Relaxed surfaces of La3YO6 (R-3)

Miller indices refer to the conventional cell with roughly a = 10.2 Å, c = 11.9 Å. A slab's termination, or an adsorbate's site, needn't be the most stable one. Unless it was free, the lattice is the bulk crystal's, which may come from another functional.

A (21-34) slab (48 La, 96 O and 16 Y atoms), relaxed in r2SCAN with the first 58 atoms held:
160
Lattice="7.053 0 0 0.4873 22.5283 0 0 0 32.1824" pbc="T T F"
O 3.502 2.438 12.821
O 6.223 4.998 12.82
O 3.437 7.188 12.883
O 5.207 10.195 13.016
La 2.79 18.922 12.952
La 5.996 2.565 13.179
O 7.413 18.577 13.232
La 1.165 6.334 13.342
O 1.906 21.182 13.337
La 4.67 5.878 14.432
O 4.416 13.557 14.438
O 5.962 16.162 14.543
La 6.892 9.646 14.596
O 0.628 2.016 14.759
La 3.533 15.818 14.822
O 2.397 5.023 14.892
Y 2.796 2.758 14.989
O 6.665 7.213 14.954
O 2.332 9.773 14.953
Y 6.566 14.022 14.989
O 3.746 18.271 15.026
O 6.466 20.831 15.024
O 3.194 0.492 15.087
O 4.963 3.499 15.22
La 2.546 12.227 15.156
O 7.17 11.882 15.436
La 6.239 18.398 15.383
O 1.663 14.487 15.541
La 1.408 22.167 15.546
O 4.172 6.862 16.642
La 4.914 21.71 16.636
O 5.718 9.467 16.747
La 6.648 2.951 16.8
La 3.289 9.122 17.026
O 0.872 17.849 16.963
O 2.641 20.856 17.096
O 6.422 0.518 17.158
O 2.089 3.078 17.157
Y 6.322 7.327 17.193
O 3.502 11.576 17.23
O 6.223 14.135 17.228
Y 3.039 18.591 17.193
O 3.437 16.325 17.291
La 2.302 5.531 17.36
O 5.207 19.332 17.424
O 6.926 5.187 17.64
La 5.996 11.703 17.587
O 1.419 7.792 17.745
La 1.165 15.471 17.75
O 3.928 0.166 18.846
La 4.67 15.015 18.84
O 5.475 2.771 18.951
La 6.892 18.784 19.004
La 3.045 2.427 19.23
O 0.628 11.154 19.167
O 2.397 14.161 19.3
O 6.665 16.351 19.362
O 2.332 18.911 19.361
La 4.823 3.295 8.048
O 4.501 11.219 7.967
O 6.036 13.716 8.079
La 0.242 7.122 8.151
O 6.615 4.963 8.292
La 3.734 13.545 8.261
O 1.519 22 8.348
Y 6.619 11.654 8.443
O 2.778 2.544 8.459
O 2.441 7.49 8.48
O 4.022 15.795 8.519
O 5.171 1.19 8.626
O 6.898 18.251 8.575
Y 3.038 0.251 8.654
O 0.256 9.472 8.665
La 2.773 9.92 8.707
O 1.772 12.093 8.837
La 6.401 16.004 8.787
O 3.965 20.641 8.808
La 1.663 19.735 8.941
La 6.862 0.455 10.044
La 5.214 19.243 10.024
O 4.357 4.446 10.064
O 5.999 7.1 10.104
La 3.507 6.702 10.423
O 1.096 15.36 10.354
O 2.9 18.389 10.529
Y 6.52 4.888 10.576
O 6.443 11.667 10.602
O 3.641 13.806 10.638
Y 3.257 16.181 10.573
O 7.224 20.573 10.554
O 2.317 0.678 10.651
O 3.733 9.189 10.656
La 2.461 3.087 10.769
O 5.447 16.772 10.833
O 7.099 2.787 10.95
La 6.234 9.286 10.985
O 1.595 5.46 11.066
La 1.37 13.065 11.121
La 4.884 12.591 12.233
O 5.724 0.336 12.326
O 4.685 20.231 12.266
La 7.141 16.348 12.396
O 0.873 8.732 12.541
O 2.63 11.72 12.689
La 3.802 22.495 12.653
Y 3.037 9.466 12.819
O 6.891 13.878 12.754
O 2.565 16.433 12.773
Y 6.826 20.735 12.775
Y 6.062 0.614 19.407
O 3.27 4.916 19.41
O 5.997 7.471 19.428
Y 2.798 11.883 19.363
O 3.204 9.629 19.494
La 2.52 21.382 19.53
O 4.962 12.617 19.642
La 5.747 5 19.786
O 1.15 1.118 19.916
La 0.951 8.758 19.949
O 7.164 21.013 19.856
La 4.465 8.284 21.061
O 4.24 15.889 21.117
La 6.654 12.063 21.197
O 5.789 18.562 21.233
O 0.388 4.577 21.349
La 3.373 18.262 21.414
O 2.194 7.543 21.545
O 2.102 12.16 21.527
O 3.518 20.67 21.532
O 5.664 0.775 21.629
Y 2.578 5.168 21.609
O 6.445 9.681 21.581
Y 6.368 16.46 21.606
O 2.935 2.959 21.653
O 4.739 5.989 21.828
La 2.328 14.646 21.759
O 6.889 14.249 22.078
O 1.478 16.903 22.118
La 6.026 20.893 22.139
La 0.621 2.106 22.158
La 4.172 1.613 23.241
O 4.063 9.256 23.346
O 1.87 0.708 23.375
La 6.486 5.345 23.396
La 3.061 11.428 23.475
O 5.579 11.877 23.517
Y 2.797 21.098 23.528
O 5.99 3.098 23.608
O 0.663 20.158 23.556
O 1.813 5.553 23.663
Y 6.269 9.694 23.739
O 3.394 13.859 23.703
O 3.057 18.804 23.723
O 4.803 21.877 23.835
La 2.101 7.803 23.921
O 6.273 16.385 23.89
La 5.593 14.227 24.032
O 6.852 7.632 24.104
La 1.012 18.054 24.134
O 1.334 10.13 24.216
